Relaxed structures from a DFT study of the reaction S (adatom) + Ge (top layer) → S (top layer) + Ge (adatom) (an adatom's exchange into the top layer) on clean Si(001)-2×1, with its top layer of Ge

They can include metastable forms and reference structures, such as a clean host or a free molecule. Learned potentials proposed many of the starting structures, and made any amorphous part.

A slab (Ge16H32SSi96), relaxed in r2SCAN+rVV10 with the first 64 atoms held:
145
Lattice="15.3748 0 0 0 15.3748 0 0 0 22.5" pbc="T T F"
H 1.922 0.789 6
H 5.766 0.789 6
H 9.609 0.789 6
H 13.453 0.789 6
H 1.922 3.055 6
H 5.766 3.055 6
H 9.609 3.055 6
H 13.453 3.055 6
H 1.922 4.633 6
H 5.766 4.633 6
H 9.609 4.633 6
H 13.453 4.633 6
H 1.922 6.899 6
H 5.766 6.899 6
H 9.609 6.899 6
H 13.453 6.899 6
H 1.922 8.476 6
H 5.766 8.476 6
H 9.609 8.476 6
H 13.453 8.476 6
H 1.922 10.742 6
H 5.766 10.742 6
H 9.609 10.742 6
H 13.453 10.742 6
H 1.922 12.32 6
H 5.766 12.32 6
H 9.609 12.32 6
H 13.453 12.32 6
H 1.922 14.586 6
H 5.766 14.586 6
H 9.609 14.586 6
H 13.453 14.586 6
Si 1.922 1.922 6.968
Si 5.766 1.922 6.968
Si 9.609 1.922 6.968
Si 13.453 1.922 6.968
Si 1.922 5.766 6.968
Si 5.766 5.766 6.968
Si 9.609 5.766 6.968
Si 13.453 5.766 6.968
Si 1.922 9.609 6.968
Si 5.766 9.609 6.968
Si 9.609 9.609 6.968
Si 13.453 9.609 6.968
Si 1.922 13.453 6.968
Si 5.766 13.453 6.968
Si 9.609 13.453 6.968
Si 13.453 13.453 6.968
Si 0 1.922 8.327
Si 3.844 1.922 8.327
Si 7.687 1.922 8.327
Si 11.531 1.922 8.327
Si 0 5.766 8.327
Si 3.844 5.766 8.327
Si 7.687 5.766 8.327
Si 11.531 5.766 8.327
Si 0 9.609 8.327
Si 3.844 9.609 8.327
Si 7.687 9.609 8.327
Si 11.531 9.609 8.327
Si 0 13.453 8.327
Si 3.844 13.453 8.327
Si 7.687 13.453 8.327
Si 11.531 13.453 8.327
Si 3.893 0 9.684
Si 7.675 0 9.686
Si 11.577 0 9.689
Si 15.358 0 9.687
Si 3.859 3.843 9.682
Si 7.635 3.841 9.678
Si 11.551 3.839 9.672
Si 15.331 3.842 9.681
Si 3.9 7.687 9.69
Si 7.677 7.687 9.692
Si 11.559 7.687 9.697
Si 15.358 7.687 9.689
Si 3.859 11.532 9.682
Si 7.635 11.534 9.678
Si 11.551 11.536 9.672
Si 15.331 11.533 9.681
Si 9.594 3.832 10.938
Si 9.594 11.54 10.938
Si 1.943 0 10.964
Si 9.63 -0.001 10.976
Si 1.902 3.844 10.964
Si 1.945 7.688 10.966
Si 9.618 7.687 11.006
Si 1.903 11.532 10.964
Si 5.788 0 11.118
Si 13.472 0 11.126
Si 5.742 3.844 11.116
Si 13.433 3.833 11.107
Si 5.796 7.688 11.134
Si 13.462 7.688 11.121
Si 5.742 11.532 11.116
Si 13.433 11.542 11.107
Si 1.92 1.922 12.3
Si 9.599 1.93 12.299
Si 9.574 5.725 12.297
Si 1.926 5.765 12.302
Si 1.927 9.611 12.302
Si 9.573 9.649 12.298
Si 9.599 13.442 12.298
Si 1.92 13.454 12.301
Si 5.762 1.922 12.511
Si 13.449 1.925 12.521
Si 5.778 5.753 12.526
Si 13.477 5.752 12.502
Si 5.778 9.623 12.525
Si 13.476 9.623 12.502
Si 5.763 13.454 12.511
Si 13.45 13.45 12.522
Si 3.768 1.795 13.791
Si 11.446 1.787 13.795
Si 0.073 2.05 13.794
Si 7.751 2.057 13.798
Si 0.083 5.631 13.799
Si 7.773 5.594 13.805
Si 11.464 5.715 13.75
Si 3.777 5.895 13.794
Si 3.777 9.483 13.793
Si 0.083 9.74 13.797
Si 11.464 9.662 13.751
Si 7.772 9.781 13.806
Si 0.073 13.32 13.796
Si 7.753 13.318 13.796
Si 3.769 13.583 13.792
Si 11.446 13.589 13.794
Ge 8.618 0.001 14.583
Ge 2.911 3.847 14.605
Ge 0.94 7.685 14.605
Ge 2.913 11.531 14.605
Ge 0.934 15.372 14.603
Ge 10.513 3.766 14.685
Ge 10.514 11.611 14.685
Ge 8.287 7.688 14.816
Ge 10.756 7.688 14.834
Ge 3.317 0.002 15.406
Ge 10.996 0.001 15.4
Ge 0.528 3.838 15.413
Ge 3.323 7.689 15.407
Ge 0.53 11.532 15.413
Ge 8.128 3.826 15.467
Ge 8.127 11.55 15.466
S 9.551 7.687 16.718

A slab (Ge16H32SSi96), relaxed in r2SCAN+rVV10 with the first 64 atoms held:
145
Lattice="15.3748 0 0 0 15.3748 0 0 0 22.5" pbc="T T F"
H 1.922 0.789 6
H 5.766 0.789 6
H 9.609 0.789 6
H 13.453 0.789 6
H 1.922 3.055 6
H 5.766 3.055 6
H 9.609 3.055 6
H 13.453 3.055 6
H 1.922 4.633 6
H 5.766 4.633 6
H 9.609 4.633 6
H 13.453 4.633 6
H 1.922 6.899 6
H 5.766 6.899 6
H 9.609 6.899 6
H 13.453 6.899 6
H 1.922 8.476 6
H 5.766 8.476 6
H 9.609 8.476 6
H 13.453 8.476 6
H 1.922 10.742 6
H 5.766 10.742 6
H 9.609 10.742 6
H 13.453 10.742 6
H 1.922 12.32 6
H 5.766 12.32 6
H 9.609 12.32 6
H 13.453 12.32 6
H 1.922 14.586 6
H 5.766 14.586 6
H 9.609 14.586 6
H 13.453 14.586 6
Si 1.922 1.922 6.968
Si 5.766 1.922 6.968
Si 9.609 1.922 6.968
Si 13.453 1.922 6.968
Si 1.922 5.766 6.968
Si 5.766 5.766 6.968
Si 9.609 5.766 6.968
Si 13.453 5.766 6.968
Si 1.922 9.609 6.968
Si 5.766 9.609 6.968
Si 9.609 9.609 6.968
Si 13.453 9.609 6.968
Si 1.922 13.453 6.968
Si 5.766 13.453 6.968
Si 9.609 13.453 6.968
Si 13.453 13.453 6.968
Si 0 1.922 8.327
Si 3.844 1.922 8.327
Si 7.687 1.922 8.327
Si 11.531 1.922 8.327
Si 0 5.766 8.327
Si 3.844 5.766 8.327
Si 7.687 5.766 8.327
Si 11.531 5.766 8.327
Si 0 9.609 8.327
Si 3.844 9.609 8.327
Si 7.687 9.609 8.327
Si 11.531 9.609 8.327
Si 0 13.453 8.327
Si 3.844 13.453 8.327
Si 7.687 13.453 8.327
Si 11.531 13.453 8.327
Si 3.852 -0.002 9.684
Si 11.537 0 9.68
Si 3.897 3.846 9.69
Si 7.696 3.837 9.675
Si 11.597 3.844 9.684
Si 0.027 3.863 9.712
Si 3.858 7.684 9.686
Si 7.636 7.683 9.688
Si 11.546 7.687 9.684
Si 15.335 7.678 9.696
Si 3.885 11.533 9.681
Si 7.667 11.529 9.681
Si 11.565 11.532 9.681
Si 15.331 11.544 9.662
Si 7.634 15.37 9.682
Si 15.314 15.372 9.679
Si 1.908 11.594 10.92
Si 1.886 0.028 10.955
Si 9.648 3.837 10.964
Si 1.99 3.934 11.041
Si 1.914 7.703 10.989
Si 9.587 7.683 10.966
Si 9.619 11.521 10.968
Si 9.581 15.37 10.963
Si 13.418 0.003 11.112
Si 5.811 3.799 11.09
Si 13.496 3.852 11.12
Si 5.737 7.654 11.125
Si 13.431 7.686 11.119
Si 5.783 11.505 11.115
Si 13.459 11.542 11.106
Si 5.739 15.344 11.115
Si 1.871 9.683 12.213
Si 9.608 1.915 12.303
Si 1.91 1.953 12.28
Si 9.629 5.76 12.299
Si 9.588 9.6 12.312
Si 9.597 13.447 12.296
Si 1.905 13.484 12.307
Si 5.772 1.885 12.501
Si 13.445 1.924 12.504
Si 5.802 5.695 12.485
Si 13.471 5.768 12.524
Si 2.009 5.867 12.471
Si 5.758 9.579 12.512
Si 13.429 9.623 12.491
Si 5.756 13.419 12.515
Si 13.434 13.459 12.507
Si 3.694 9.789 13.646
Si 3.753 1.917 13.735
Si 0.051 9.519 13.742
Si 0.063 1.804 13.77
Si 7.757 1.767 13.798
Si 11.458 2.049 13.795
Si 11.474 5.64 13.796
Si 0.077 5.916 13.841
Si 7.777 5.865 13.78
Si 7.738 9.448 13.814
Si 11.448 9.737 13.79
Si 3.764 13.239 13.801
Si 11.443 13.322 13.787
Si 0.046 13.606 13.796
Si 7.753 13.555 13.79
Si 3.949 5.461 13.952
Ge 10.59 -0.001 14.602
Ge 0.925 3.833 14.608
Ge 8.629 3.817 14.6
Ge 10.598 7.685 14.606
Ge 8.611 11.502 14.604
Ge 0.916 11.56 14.592
Ge 2.886 15.274 14.576
Ge 2.812 7.919 14.777
Ge 0.514 0.02 15.401
Ge 3.297 3.626 15.413
Ge 11.011 3.842 15.406
Ge 8.203 7.649 15.414
Ge 0.406 7.76 15.438
Ge 3.297 11.463 15.417
Ge 10.995 11.529 15.404
Ge 8.207 15.349 15.408
S 4.497 6.776 15.633

A slab (Ge16H32SSi96), relaxed in r2SCAN+rVV10 with the first 64 atoms held:
145
Lattice="15.3748 0 0 0 15.3748 0 0 0 22.5" pbc="T T F"
H 1.922 0.789 6
H 5.766 0.789 6
H 9.609 0.789 6
H 13.453 0.789 6
H 1.922 3.055 6
H 5.766 3.055 6
H 9.609 3.055 6
H 13.453 3.055 6
H 1.922 4.633 6
H 5.766 4.633 6
H 9.609 4.633 6
H 13.453 4.633 6
H 1.922 6.899 6
H 5.766 6.899 6
H 9.609 6.899 6
H 13.453 6.899 6
H 1.922 8.476 6
H 5.766 8.476 6
H 9.609 8.476 6
H 13.453 8.476 6
H 1.922 10.742 6
H 5.766 10.742 6
H 9.609 10.742 6
H 13.453 10.742 6
H 1.922 12.32 6
H 5.766 12.32 6
H 9.609 12.32 6
H 13.453 12.32 6
H 1.922 14.586 6
H 5.766 14.586 6
H 9.609 14.586 6
H 13.453 14.586 6
Si 1.922 1.922 6.968
Si 5.766 1.922 6.968
Si 9.609 1.922 6.968
Si 13.453 1.922 6.968
Si 1.922 5.766 6.968
Si 5.766 5.766 6.968
Si 9.609 5.766 6.968
Si 13.453 5.766 6.968
Si 1.922 9.609 6.968
Si 5.766 9.609 6.968
Si 9.609 9.609 6.968
Si 13.453 9.609 6.968
Si 1.922 13.453 6.968
Si 5.766 13.453 6.968
Si 9.609 13.453 6.968
Si 13.453 13.453 6.968
Si 0 1.922 8.327
Si 3.844 1.922 8.327
Si 7.687 1.922 8.327
Si 11.531 1.922 8.327
Si 0 5.766 8.327
Si 3.844 5.766 8.327
Si 7.687 5.766 8.327
Si 11.531 5.766 8.327
Si 0 9.609 8.327
Si 3.844 9.609 8.327
Si 7.687 9.609 8.327
Si 11.531 9.609 8.327
Si 0 13.453 8.327
Si 3.844 13.453 8.327
Si 7.687 13.453 8.327
Si 11.531 13.453 8.327
Si 3.85 0 9.68
Si 7.627 0.003 9.679
Si 11.539 0.001 9.684
Si 15.321 0.005 9.682
Si 3.877 3.842 9.681
Si 7.644 3.831 9.662
Si 11.572 3.842 9.681
Si 15.354 3.846 9.681
Si 3.858 7.688 9.684
Si 7.647 7.697 9.696
Si 11.545 7.691 9.687
Si 15.323 7.692 9.688
Si 0.008 11.538 9.675
Si 3.91 11.53 9.684
Si 7.715 11.512 9.712
Si 11.584 11.528 9.69
Si 9.595 3.78 10.919
Si 1.894 0.005 10.962
Si 1.931 3.854 10.968
Si 1.9 7.692 10.966
Si 9.601 7.672 10.988
Si 9.678 11.44 11.041
Si 1.961 11.538 10.965
Si 9.574 15.346 10.956
Si 13.426 0.03 11.115
Si 5.771 3.832 11.107
Si 13.47 3.87 11.115
Si 5.743 7.689 11.118
Si 13.425 7.721 11.125
Si 5.808 11.523 11.119
Si 13.498 11.575 11.091
Si 5.731 15.371 11.112
Si 9.559 5.691 12.212
Si 1.91 1.928 12.295
Si 9.594 1.891 12.307
Si 1.901 5.775 12.312
Si 1.941 9.615 12.299
Si 9.598 13.421 12.281
Si 1.92 13.46 12.303
Si 5.747 1.916 12.508
Si 13.444 1.955 12.516
Si 5.741 5.752 12.491
Si 13.446 5.796 12.51
Si 9.696 9.507 12.473
Si 5.783 9.606 12.525
Si 13.489 9.679 12.487
Si 5.757 13.45 12.503
Si 13.46 13.489 12.501
Si 11.382 5.593 13.646
Si 7.738 5.855 13.742
Si 11.441 13.46 13.735
Si 0.066 1.817 13.79
Si 7.734 1.767 13.796
Si 3.755 2.053 13.787
Si 11.452 2.139 13.803
Si 3.761 5.639 13.79
Si 0.051 5.924 13.814
Si 0.09 9.507 13.781
Si 7.762 9.455 13.842
Si 3.785 9.736 13.796
Si 3.77 13.326 13.794
Si 0.07 13.605 13.797
Si 7.749 13.567 13.769
Si 11.637 9.915 13.956
Ge 2.903 0.002 14.602
Ge 10.573 0.104 14.577
Ge 8.604 3.814 14.591
Ge 0.923 3.869 14.604
Ge 2.911 7.691 14.606
Ge 8.611 11.538 14.606
Ge 0.942 11.556 14.602
Ge 10.498 7.465 14.772
Ge 0.52 0.023 15.408
Ge 3.307 3.847 15.403
Ge 10.985 3.918 15.415
Ge 8.094 7.612 15.439
Ge 0.516 7.724 15.414
Ge 3.324 11.534 15.407
Ge 10.983 11.752 15.413
Ge 8.201 15.352 15.401
S 12.178 8.605 15.643

A slab (Ge16H32SSi96), relaxed in r2SCAN+rVV10 with the first 64 atoms held:
145
Lattice="15.3748 0 0 0 15.3748 0 0 0 22.5" pbc="T T F"
H 1.922 0.789 6
H 5.766 0.789 6
H 9.609 0.789 6
H 13.453 0.789 6
H 1.922 3.055 6
H 5.766 3.055 6
H 9.609 3.055 6
H 13.453 3.055 6
H 1.922 4.633 6
H 5.766 4.633 6
H 9.609 4.633 6
H 13.453 4.633 6
H 1.922 6.899 6
H 5.766 6.899 6
H 9.609 6.899 6
H 13.453 6.899 6
H 1.922 8.476 6
H 5.766 8.476 6
H 9.609 8.476 6
H 13.453 8.476 6
H 1.922 10.742 6
H 5.766 10.742 6
H 9.609 10.742 6
H 13.453 10.742 6
H 1.922 12.32 6
H 5.766 12.32 6
H 9.609 12.32 6
H 13.453 12.32 6
H 1.922 14.586 6
H 5.766 14.586 6
H 9.609 14.586 6
H 13.453 14.586 6
Si 1.922 1.922 6.968
Si 5.766 1.922 6.968
Si 9.609 1.922 6.968
Si 13.453 1.922 6.968
Si 1.922 5.766 6.968
Si 5.766 5.766 6.968
Si 9.609 5.766 6.968
Si 13.453 5.766 6.968
Si 1.922 9.609 6.968
Si 5.766 9.609 6.968
Si 9.609 9.609 6.968
Si 13.453 9.609 6.968
Si 1.922 13.453 6.968
Si 5.766 13.453 6.968
Si 9.609 13.453 6.968
Si 13.453 13.453 6.968
Si 0 1.922 8.327
Si 3.844 1.922 8.327
Si 7.687 1.922 8.327
Si 11.531 1.922 8.327
Si 0 5.766 8.327
Si 3.844 5.766 8.327
Si 7.687 5.766 8.327
Si 11.531 5.766 8.327
Si 0 9.609 8.327
Si 3.844 9.609 8.327
Si 7.687 9.609 8.327
Si 11.531 9.609 8.327
Si 0 13.453 8.327
Si 3.844 13.453 8.327
Si 7.687 13.453 8.327
Si 11.531 13.453 8.327
Si 7.683 0 9.681
Si 11.595 0.002 9.677
Si 15.369 0.002 9.681
Si 3.855 3.839 9.685
Si 7.635 3.844 9.686
Si 11.538 3.848 9.689
Si 15.323 3.844 9.682
Si 3.871 7.677 9.674
Si 7.675 7.686 9.687
Si 11.549 7.696 9.708
Si 15.339 7.69 9.688
Si 3.855 11.531 9.681
Si 7.653 11.53 9.681
Si 11.564 11.533 9.676
Si 15.329 11.53 9.682
Si 3.901 15.37 9.684
Si 9.645 0.029 10.951
Si 1.897 3.84 10.964
Si 9.578 3.876 10.976
Si 1.927 7.685 10.962
Si 9.596 7.753 11.026
Si 1.902 11.528 10.967
Si 9.609 11.573 10.951
Si 1.952 15.373 10.963
Si 13.49 0.003 11.114
Si 5.74 3.812 11.121
Si 13.429 3.851 11.117
Si 5.771 7.636 11.084
Si 13.454 7.704 11.135
Si 5.75 11.509 11.097
Si 13.443 11.534 11.122
Si 5.802 15.349 11.116
Si 1.928 1.918 12.303
Si 9.623 1.943 12.294
Si 1.915 5.764 12.296
Si 9.604 5.795 12.34
Si 1.913 9.603 12.303
Si 1.942 13.452 12.3
Si 9.72 13.491 12.27
Si 5.7 9.56 12.443
Si 9.668 9.723 12.355
Si 5.774 1.883 12.521
Si 13.463 1.928 12.505
Si 5.757 5.727 12.517
Si 13.45 5.769 12.516
Si 13.422 9.624 12.541
Si 5.765 13.41 12.507
Si 13.466 13.463 12.506
Si 7.696 9.385 13.666
Si 7.821 13.363 13.706
Si 3.778 1.77 13.799
Si 11.471 1.818 13.781
Si 0.078 2.046 13.793
Si 7.783 1.962 13.783
Si 7.726 5.464 13.831
Si 0.07 5.636 13.793
Si 3.76 5.874 13.787
Si 11.472 5.915 13.823
Si 3.76 9.45 13.797
Si 0.061 9.739 13.792
Si 0.086 13.32 13.78
Si 11.497 13.479 13.802
Si 3.782 13.56 13.802
Si 11.444 9.648 13.863
Ge 2.906 3.821 14.601
Ge 10.603 3.856 14.607
Ge 8.728 7.444 14.574
Ge 0.928 7.688 14.604
Ge 2.916 11.508 14.606
Ge 8.772 15.339 14.598
Ge 0.941 15.367 14.602
Ge 8.975 11.653 14.948
Ge 8.224 3.71 15.431
Ge 0.526 3.839 15.405
Ge 3.315 7.661 15.412
Ge 11.064 7.75 15.405
Ge 0.531 11.529 15.404
Ge 11.373 11.609 15.376
Ge 3.326 15.357 15.414
Ge 11.13 15.353 15.365
S 7.534 10.125 15.715

A slab (Ge16H32SSi96), relaxed in r2SCAN+rVV10 with the first 64 atoms held:
145
Lattice="15.3748 0 0 0 15.3748 0 0 0 22.5" pbc="T T F"
H 1.922 0.789 6
H 5.766 0.789 6
H 9.609 0.789 6
H 13.453 0.789 6
H 1.922 3.055 6
H 5.766 3.055 6
H 9.609 3.055 6
H 13.453 3.055 6
H 1.922 4.633 6
H 5.766 4.633 6
H 9.609 4.633 6
H 13.453 4.633 6
H 1.922 6.899 6
H 5.766 6.899 6
H 9.609 6.899 6
H 13.453 6.899 6
H 1.922 8.476 6
H 5.766 8.476 6
H 9.609 8.476 6
H 13.453 8.476 6
H 1.922 10.742 6
H 5.766 10.742 6
H 9.609 10.742 6
H 13.453 10.742 6
H 1.922 12.32 6
H 5.766 12.32 6
H 9.609 12.32 6
H 13.453 12.32 6
H 1.922 14.586 6
H 5.766 14.586 6
H 9.609 14.586 6
H 13.453 14.586 6
Si 1.922 1.922 6.968
Si 5.766 1.922 6.968
Si 9.609 1.922 6.968
Si 13.453 1.922 6.968
Si 1.922 5.766 6.968
Si 5.766 5.766 6.968
Si 9.609 5.766 6.968
Si 13.453 5.766 6.968
Si 1.922 9.609 6.968
Si 5.766 9.609 6.968
Si 9.609 9.609 6.968
Si 13.453 9.609 6.968
Si 1.922 13.453 6.968
Si 5.766 13.453 6.968
Si 9.609 13.453 6.968
Si 13.453 13.453 6.968
Si 0 1.922 8.327
Si 3.844 1.922 8.327
Si 7.687 1.922 8.327
Si 11.531 1.922 8.327
Si 0 5.766 8.327
Si 3.844 5.766 8.327
Si 7.687 5.766 8.327
Si 11.531 5.766 8.327
Si 0 9.609 8.327
Si 3.844 9.609 8.327
Si 7.687 9.609 8.327
Si 11.531 9.609 8.327
Si 0 13.453 8.327
Si 3.844 13.453 8.327
Si 7.687 13.453 8.327
Si 11.531 13.453 8.327
Si 3.897 -0.001 9.686
Si 7.676 0.004 9.685
Si 11.583 -0.001 9.682
Si 3.847 3.844 9.681
Si 7.63 3.848 9.684
Si 11.536 3.842 9.681
Si 15.311 3.842 9.677
Si 3.878 7.688 9.68
Si 7.676 7.688 9.681
Si 11.577 7.688 9.682
Si 15.342 7.686 9.676
Si 3.855 11.532 9.687
Si 7.66 11.541 9.674
Si 11.566 11.528 9.688
Si 15.356 11.523 9.708
Si 15.368 15.37 9.689
Si 1.922 7.646 10.949
Si 9.635 0.004 10.964
Si 1.886 3.816 10.951
Si 9.578 3.845 10.963
Si 9.63 7.69 10.966
Si 1.933 11.466 11.026
Si 9.603 11.533 10.962
Si 1.954 15.343 10.976
Si 5.791 0.032 11.121
Si 13.415 3.84 11.114
Si 5.728 3.87 11.117
Si 5.781 7.71 11.097
Si 13.463 7.685 11.121
Si 13.451 11.514 11.135
Si 5.76 11.583 11.085
Si 13.477 15.368 11.117
Si 1.908 1.902 12.293
Si 9.602 1.925 12.303
Si 1.811 5.73 12.27
Si 9.588 5.766 12.299
Si 9.618 9.614 12.303
Si 1.927 13.424 12.34
Si 9.616 13.454 12.295
Si 1.864 9.495 12.353
Si 5.831 9.658 12.443
Si 13.442 1.915 12.504
Si 5.757 1.961 12.521
Si 5.765 5.809 12.508
Si 13.439 5.755 12.504
Si 13.484 9.593 12.54
Si 13.456 13.449 12.515
Si 5.774 13.491 12.517
Si 3.708 5.857 13.708
Si 3.834 9.831 13.664
Si 11.454 1.796 13.792
Si 3.747 1.882 13.783
Si 0.06 2.026 13.779
Si 7.753 2.075 13.8
Si 0.032 5.74 13.8
Si 7.748 5.659 13.802
Si 11.445 5.898 13.779
Si 11.471 9.478 13.793
Si 7.77 9.769 13.798
Si 0.058 13.303 13.823
Si 7.771 13.345 13.786
Si 11.46 13.582 13.792
Si 3.805 13.753 13.83
Si 0.087 9.569 13.862
Ge 8.624 0.024 14.6
Ge 2.759 3.88 14.597
Ge 10.592 3.851 14.599
Ge 8.614 7.712 14.606
Ge 10.604 11.529 14.602
Ge 2.803 11.772 14.569
Ge 0.925 15.362 14.606
Ge 2.551 7.565 14.95
Ge 11.005 0.004 15.404
Ge 3.305 0.133 15.43
Ge 0.402 3.866 15.363
Ge 8.21 3.862 15.412
Ge 0.153 7.608 15.377
Ge 11 7.687 15.404
Ge 0.468 11.468 15.403
Ge 8.216 11.558 15.412
S 3.989 9.097 15.716

A slab (Ge16H32SSi96), relaxed in r2SCAN+rVV10 with the first 64 atoms held:
145
Lattice="15.3748 0 0 0 15.3748 0 0 0 22.5" pbc="T T F"
H 1.922 0.789 6
H 5.766 0.789 6
H 9.609 0.789 6
H 13.453 0.789 6
H 1.922 3.055 6
H 5.766 3.055 6
H 9.609 3.055 6
H 13.453 3.055 6
H 1.922 4.633 6
H 5.766 4.633 6
H 9.609 4.633 6
H 13.453 4.633 6
H 1.922 6.899 6
H 5.766 6.899 6
H 9.609 6.899 6
H 13.453 6.899 6
H 1.922 8.476 6
H 5.766 8.476 6
H 9.609 8.476 6
H 13.453 8.476 6
H 1.922 10.742 6
H 5.766 10.742 6
H 9.609 10.742 6
H 13.453 10.742 6
H 1.922 12.32 6
H 5.766 12.32 6
H 9.609 12.32 6
H 13.453 12.32 6
H 1.922 14.586 6
H 5.766 14.586 6
H 9.609 14.586 6
H 13.453 14.586 6
Si 1.922 1.922 6.968
Si 5.766 1.922 6.968
Si 9.609 1.922 6.968
Si 13.453 1.922 6.968
Si 1.922 5.766 6.968
Si 5.766 5.766 6.968
Si 9.609 5.766 6.968
Si 13.453 5.766 6.968
Si 1.922 9.609 6.968
Si 5.766 9.609 6.968
Si 9.609 9.609 6.968
Si 13.453 9.609 6.968
Si 1.922 13.453 6.968
Si 5.766 13.453 6.968
Si 9.609 13.453 6.968
Si 13.453 13.453 6.968
Si 0 1.922 8.327
Si 3.844 1.922 8.327
Si 7.687 1.922 8.327
Si 11.531 1.922 8.327
Si 0 5.766 8.327
Si 3.844 5.766 8.327
Si 7.687 5.766 8.327
Si 11.531 5.766 8.327
Si 0 9.609 8.327
Si 3.844 9.609 8.327
Si 7.687 9.609 8.327
Si 11.531 9.609 8.327
Si 0 13.453 8.327
Si 3.844 13.453 8.327
Si 7.687 13.453 8.327
Si 11.531 13.453 8.327
Si 11.535 0 9.681
Si 15.318 0.004 9.685
Si 3.89 3.845 9.682
Si 7.655 3.842 9.676
Si 11.565 3.844 9.681
Si 15.364 3.844 9.68
Si 3.88 7.685 9.688
Si 7.67 7.679 9.708
Si 11.544 7.688 9.688
Si 15.348 7.697 9.674
Si 3.896 11.531 9.682
Si 7.681 11.527 9.689
Si 11.584 11.53 9.686
Si 15.364 11.536 9.686
Si 3.849 15.373 9.681
Si 7.623 15.372 9.677
Si 1.891 0.001 10.964
Si 1.942 3.846 10.967
Si 9.609 3.801 10.951
Si 9.623 7.622 11.028
Si 1.917 7.69 10.962
Si 1.948 11.535 10.964
Si 9.642 11.499 10.977
Si 9.572 15.344 10.951
Si 13.416 0.026 11.117
Si 5.776 3.841 11.121
Si 13.469 3.866 11.097
Si 5.765 7.671 11.136
Si 13.448 7.74 11.085
Si 5.79 11.524 11.117
Si 13.479 11.564 11.122
Si 5.728 15.371 11.114
Si 1.902 1.922 12.3
Si 9.498 1.882 12.27
Si 1.932 5.771 12.303
Si 1.93 9.612 12.296
Si 9.616 9.58 12.342
Si 9.597 13.431 12.295
Si 1.916 13.456 12.305
Si 9.555 5.65 12.356
Si 13.52 5.814 12.443
Si 5.753 1.911 12.505
Si 13.454 1.965 12.507
Si 5.799 5.75 12.541
Si 5.769 9.606 12.516
Si 13.462 9.648 12.518
Si 5.756 13.446 12.504
Si 13.445 13.492 12.522
Si 11.397 2.014 13.704
Si 11.524 5.99 13.668
Si 0.062 1.815 13.803
Si 7.72 1.894 13.802
Si 3.758 2.055 13.78
Si 3.785 5.635 13.792
Si 0.084 5.925 13.798
Si 0.085 9.502 13.787
Si 7.747 9.46 13.822
Si 3.774 9.74 13.793
Si 11.494 9.912 13.832
Si 3.768 13.328 13.794
Si 11.436 13.416 13.785
Si 0.066 13.605 13.802
Si 7.748 13.557 13.781
Si 7.777 5.726 13.863
Ge 2.906 0.007 14.603
Ge 10.448 0.038 14.6
Ge 0.928 3.868 14.607
Ge 2.918 7.686 14.603
Ge 10.496 7.932 14.576
Ge 8.616 11.519 14.608
Ge 0.939 11.555 14.603
Ge 10.241 3.72 14.95
Ge 0.521 0.018 15.416
Ge 8.089 0.021 15.367
Ge 3.315 3.845 15.404
Ge 7.842 3.764 15.376
Ge 8.159 7.626 15.403
Ge 0.53 7.714 15.412
Ge 3.321 11.535 15.407
Ge 10.996 11.666 15.433
S 11.684 5.247 15.715
